Relaxed crystal structures

CaYNiF7 (P63mc), relaxed in r2SCAN+U:
{"group": "P6_3mc", "cell": {"a": 6.489, "c": 9.158}, "sites": [["Ca", "2a", 0, 0, 0], ["Y", "2b", "1/3", "2/3", 0.1895], ["Ni", "2b", "1/3", "2/3", 0.8617], ["F", "2a", 0, 0, 0.2513], ["F", "6c", 0.1972, 0.8028, 0.0106], ["F", "6c", 0.4891, 0.5109, 0.7661]]}

CaYNiF7 (Pnma), relaxed in r2SCAN+U:
{"group": "Pnma", "cell": {"a": 7.606, "b": 7.046, "c": 10.059}, "sites": [["Y", "4c", 0.6249, 0.25, 0.2694], ["Ca", "4c", 0.785, 0.25, 0.6471], ["Ni", "4c", 0.3125, 0.25, 0.5429], ["F", "4c", 0.8901, 0.25, 0.3538], ["F", "4c", 0.0848, 0.25, 0.6357], ["F", "4c", 0.5659, 0.25, 0.4841], ["F", "8d", 0.249, 0.0704, 0.3947], ["F", "8d", 0.386, 0.0563, 0.6782]]}

CaYNiF7 (P21), relaxed in r2SCAN+U:
{"group": "P2_1", "cell": {"a": 6.328, "b": 4.403, "c": 35.815, "beta": 87.04}, "sites": [["Ni", "2a", 0.3644, 0.445, 0.0332], ["Ni", "2a", 0.8663, 0.4463, 0.0335], ["Ni", "2a", 0.0937, 0.9564, 0.1006], ["Ni", "2a", 0.5996, 0.9356, 0.0994], ["Y", "2a", 0.3333, 0.0531, 0.1845], ["Y", "2a", 0.8347, 0.4475, 0.1819], ["Y", "2a", 0.574, 0.9437, 0.2791], ["Y", "2a", 0.0707, 0.5528, 0.2797], ["Ca", "2a", 0.2684, 0.0513, 0.3726], ["Ca", "2a", 0.7557, 0.5063, 0.3717], ["Ca", "2a", 0.9286, 0.0385, 0.4588], ["Ca", "2a", 0.4075, 0.5481, 0.4559], ["F", "2a", 0.1214, 0.236, 0.0091], ["F", "2a", 0.6238, 0.236, 0.0091], ["F", "2a", 0.1085, 0.6558, 0.0584], ["F", "2a", 0.6071, 0.6542, 0.057], ["F", "2a", 0.3565, 0.1569, 0.0755], ["F", "2a", 0.8532, 0.1508, 0.0755], ["F", "2a", 0.3319, 0.7867, 0.1281], ["F", "2a", 0.8376, 0.714, 0.1242], ["F", "2a", 0.4938, 0.6023, 0.187], ["F", "2a", -0.0058, 0.8871, 0.1869], ["F", "2a", 0.1077, 0.2778, 0.1425], ["F", "2a", 0.6141, 0.1839, 0.1452], ["F", "2a", 0.1225, 0.3752, 0.2179], ["F", "2a", 0.6266, 0.1211, 0.2183], ["F", "2a", 0.4133, 0.397, 0.2802], ["F", "2a", 0.9214, 0.0839, 0.2801], ["F", "2a", 0.7852, 0.6177, 0.2432], ["F", "2a", 0.2862, 0.8736, 0.2441], ["F", "2a", 0.7543, 0.6123, 0.3118], ["F", "2a", 0.2696, 0.867, 0.3144], ["F", "2a", 0.6002, 0.0838, 0.3468], ["F", "2a", 0.0725, 0.3926, 0.3428], ["F", "2a", 0.9378, -0.0872, 0.3963], ["F", "2a", 0.3981, 0.5659, 0.391], ["F", "2a", 0.2795, 0.0612, 0.4385], ["F", "2a", 0.7262, 0.3946, 0.4332], ["F", "2a", 0.6122, -0.1072, 0.4835], ["F", "2a", 0.0553, 0.5589, 0.4758]]}

CaYNiF7 (P21/m), relaxed in r2SCAN+U:
{"group": "P2_1/m", "cell": {"a": 5.991, "b": 17.841, "c": 4.891, "beta": 88.63}, "sites": [["Ni", "4f", 0.1523, 0.0763, 0.0039], ["Ca", "4f", 0.6663, 0.0756, 0.4639], ["Y", "2e", 0.4423, 0.25, 0.9661], ["Y", "2e", 0.9609, 0.25, 0.5226], ["F", "2e", 0.7561, 0.25, 0.1697], ["F", "2e", 0.3072, 0.25, 0.3848], ["F", "4f", 0.8669, 0.0293, 0.8331], ["F", "4f", 0.3461, 0.0398, 0.6922], ["F", "4f", 0.4394, 0.1232, 0.1409], ["F", "4f", -0.013, 0.1279, 0.3199], ["F", "4f", 0.1441, 0.1789, 0.8296], ["F", "4f", 0.6733, 0.1808, 0.6952]]}

CaYNiF7 (Pmn21), relaxed in r2SCAN+U:
{"group": "Pmn2_1", "cell": {"a": 17.961, "b": 5.929, "c": 4.899}, "sites": [["Ni", "4b", 0.1732, 0.4126, 0], ["Ca", "4b", 0.1755, 0.9075, 0.4613], ["Y", "2a", 0, 0.6965, 0.9481], ["Y", "2a", 0, 0.2098, 0.5053], ["F", "2a", 0, 0.0236, 0.1326], ["F", "2a", 0, 0.5545, 0.3582], ["F", "4b", 0.207, 0.1201, 0.8334], ["F", "4b", 0.226, 0.5965, 0.6966], ["F", "4b", 0.1262, 0.7021, 0.1227], ["F", "4b", 0.1224, 0.2356, 0.3087], ["F", "4b", 0.0723, 0.4032, 0.8067], ["F", "4b", 0.068, 0.9149, 0.6656]]}

CaYNiF7 (Pca21), relaxed in r2SCAN+U:
{"group": "Pca2_1", "cell": {"a": 5.444, "b": 33.774, "c": 5.413}, "sites": [["Ni", "4a", 0.899, 0.0334, 0.675], ["Ni", "4a", 0.0932, 0.0999, 0.1747], ["Y", "4a", 0.9734, 0.1843, 0.6924], ["Y", "4a", 0.0225, 0.2871, 0.3997], ["Ca", "4a", 0.98, 0.3803, 0.7748], ["Ca", "4a", 0.0043, 0.4596, 0.2887], ["F", "4a", 0.8661, 0.0024, 0.3477], ["F", "4a", 0.8571, 0.0651, 0.0021], ["F", "4a", 0.1375, 0.0682, 0.497], ["F", "4a", 0.1198, 0.1256, 0.8273], ["F", "4a", 0.8658, 0.1441, 0.3532], ["F", "4a", 0.156, 0.1883, 0.0464], ["F", "4a", 0.827, 0.2211, 0.3835], ["F", "4a", 0.1549, 0.2505, 0.7163], ["F", "4a", 0.8506, 0.2878, 0.0453], ["F", "4a", 0.2091, 0.3255, 0.6876], ["F", "4a", 0.8744, 0.3509, 0.3925], ["F", "4a", 0.2486, 0.4163, 1.0301], ["F", "4a", 0.7556, 0.4224, 1.04], ["F", "4a", 0.2507, 0.4986, 0.5392]]}

CaYNiF7 (P21), relaxed in r2SCAN+U:
{"group": "P2_1", "cell": {"a": 5.716, "b": 5.235, "c": 33.807, "beta": 89.37}, "sites": [["Ni", "2a", 0.8903, 0.6759, 0.0327], ["Ni", "2a", 0.6052, 0.1754, 0.0328], ["Ni", "2a", 0.0886, 0.1806, 0.0989], ["Ni", "2a", 0.3991, 0.6801, 0.0988], ["Ca", "2a", 0.9561, 0.6177, 0.1744], ["Ca", "2a", 0.4902, 0.1019, 0.1749], ["Ca", "2a", 0.4487, 0.5881, 0.2525], ["Ca", "2a", 0.9567, 0.1394, 0.2526], ["Y", "2a", 0.1166, 0.6412, 0.3479], ["Y", "2a", 0.6168, 0.0891, 0.3477], ["Y", "2a", 0.3949, 0.5872, 0.4492], ["Y", "2a", 0.8947, 0.1427, 0.4492], ["F", "2a", 0.8674, 0.3448, 0.0018], ["F", "2a", 0.6324, 0.8454, 0.0016], ["F", "2a", 0.8615, 0.0021, 0.0641], ["F", "2a", 0.6297, 0.5031, 0.0638], ["F", "2a", 0.1204, 0.521, 0.0691], ["F", "2a", 0.3688, 0.0181, 0.0689], ["F", "2a", 0.1737, 0.8789, 0.1341], ["F", "2a", 0.3194, 0.3756, 0.1318], ["F", "2a", 0.8469, 0.2741, 0.1381], ["F", "2a", 0.6369, 0.7764, 0.1385], ["F", "2a", 0.2167, 0.8637, 0.2167], ["F", "2a", 0.719, 0.8636, 0.2185], ["F", "2a", 0.2155, 0.3558, 0.2092], ["F", "2a", 0.7118, 0.3726, 0.2116], ["F", "2a", 0.1026, 0.4831, 0.2837], ["F", "2a", 0.6033, 0.2459, 0.284], ["F", "2a", 0.4121, 0.8071, 0.3098], ["F", "2a", 0.9141, 0.9227, 0.3099], ["F", "2a", 0.7782, 0.4665, 0.3471], ["F", "2a", 0.2779, 0.2639, 0.347], ["F", "2a", 0.4207, 0.7748, 0.3851], ["F", "2a", 0.9206, 0.9555, 0.3851], ["F", "2a", 0.0927, 0.451, 0.4117], ["F", "2a", 0.5925, 0.2789, 0.4117], ["F", "2a", 0.7298, 0.7656, 0.4491], ["F", "2a", 0.2296, 0.964, 0.4491], ["F", "2a", 0.0888, 0.4516, 0.4868], ["F", "2a", 0.5887, 0.2781, 0.4868]]}

CaF2 (P42/mnm), relaxed in r2SCAN+U:
{"group": "P4_2/mnm", "cell": {"a": 5.165, "c": 3.561}, "sites": [["Ca", "2a", 0, 0, 0], ["F", "4f", 0.3075, 0.3075, 0]]}

CaYNiF7 (P21), relaxed in r2SCAN+U:
{"group": "P2_1", "cell": {"a": 6.061, "b": 4.9, "c": 16.923, "beta": 95.95}, "sites": [["Ca", "2a", 0.138, 0, 0.0963], ["Ca", "2a", 0.2856, 0.4495, 0.2569], ["Y", "2a", 0.2047, 0.5016, 0.7311], ["Y", "2a", 0.3615, 0.9521, 0.9019], ["Ni", "2a", 0.104, 0.5152, 0.4336], ["Ni", "2a", 0.3945, 0.0089, 0.5676], ["F", "2a", 0.0526, 0.258, 0.3415], ["F", "2a", 0.0612, 0.8088, 0.8153], ["F", "2a", 0.0937, 0.8167, 0.9721], ["F", "2a", 0.1169, 0.8555, 0.2355], ["F", "2a", 0.1305, 0.8191, 0.5137], ["F", "2a", 0.1594, 0.2252, 0.6224], ["F", "2a", 0.206, 0.3536, 0.8831], ["F", "2a", 0.2969, 0.5777, 0.1175], ["F", "2a", 0.3405, 0.6814, 0.3752], ["F", "2a", 0.3695, 0.3112, 0.4863], ["F", "2a", 0.3775, 0.1231, 0.7671], ["F", "2a", 0.4234, 0.7315, 0.6572], ["F", "2a", 0.4271, 0.1439, 0.024], ["F", "2a", 0.4879, 0.1433, 0.1845]]}

CaYF5 (P21/c), relaxed in r2SCAN+U:
{"group": "P2_1/c", "cell": {"a": 5.924, "b": 5.07, "c": 12.665, "beta": 73.01}, "sites": [["Ca", "4e", 0.0267, 0.7757, 0.8842], ["Y", "4e", 0.5219, 0.2323, 0.8861], ["F", "4e", 0.8726, 0.0867, 0.7871], ["F", "4e", 0.3977, 0.9373, 0.7792], ["F", "4e", 0.6503, 0.6212, 0.9203], ["F", "4e", 0.1588, 0.3714, 0.9156], ["F", "4e", 0.2695, 0.9274, -0.0025]]}

CaYNiF7 (P21), relaxed in r2SCAN+U:
{"group": "P2_1", "cell": {"a": 6.065, "b": 4.892, "c": 33.542, "beta": 91.42}, "sites": [["Ca", "2a", 0.1208, 0.9461, 0.0488], ["Ca", "2a", 0.2292, 0.5058, 0.1326], ["Ca", "2a", 0.4665, 0.0033, 0.2297], ["Ca", "2a", 0.5794, 0.452, 0.3104], ["Y", "2a", 0.6174, 0.499, 0.0493], ["Y", "2a", 0.7331, 0.9533, 0.1322], ["Y", "2a", 0.9673, 0.4549, 0.2307], ["Y", "2a", 0.0865, 0.0048, 0.3164], ["Ni", "2a", 0.3589, 0.5201, 0.3991], ["Ni", "2a", 0.8616, 0.5136, 0.3984], ["Ni", "2a", 0.1199, 0.0153, 0.4662], ["Ni", "2a", 0.6207, 0.0154, 0.4662], ["F", "2a", 0.8966, 0.6395, 0.0132], ["F", "2a", 0.4177, 0.7933, 0.0107], ["F", "2a", 0.7723, 0.1008, 0.0617], ["F", "2a", 0.2779, 0.3612, 0.0605], ["F", "2a", 0.9058, 0.6427, 0.0913], ["F", "2a", 0.4449, 0.8102, 0.0898], ["F", "2a", 0.5788, 0.3525, 0.12], ["F", "2a", 0.0729, 0.0897, 0.1214], ["F", "2a", 0.4511, 0.8156, 0.1677], ["F", "2a", 0.9281, 0.6514, 0.1701], ["F", "2a", 0.2489, 0.3186, 0.1951], ["F", "2a", 0.7685, 0.1523, 0.1929], ["F", "2a", 0.118, 0.8578, 0.2403], ["F", "2a", 0.6215, 0.5811, 0.2406], ["F", "2a", 0.7975, 0.1455, 0.274], ["F", "2a", 0.249, 0.3125, 0.2741], ["F", "2a", 0.4154, 0.8588, 0.2996], ["F", "2a", 0.922, 0.625, 0.2984], ["F", "2a", 0.3277, 0.2605, 0.353], ["F", "2a", 0.8519, 0.2338, 0.3537], ["F", "2a", 0.6089, 0.6844, 0.3695], ["F", "2a", 0.1078, 0.7277, 0.3707], ["F", "2a", 0.6133, 0.3215, 0.4261], ["F", "2a", 0.1138, 0.3275, 0.4264], ["F", "2a", 0.8664, 0.8254, 0.4381], ["F", "2a", 0.3671, 0.8272, 0.4385], ["F", "2a", 0.8744, 0.2033, 0.4943], ["F", "2a", 0.3737, 0.2034, 0.4943]]}
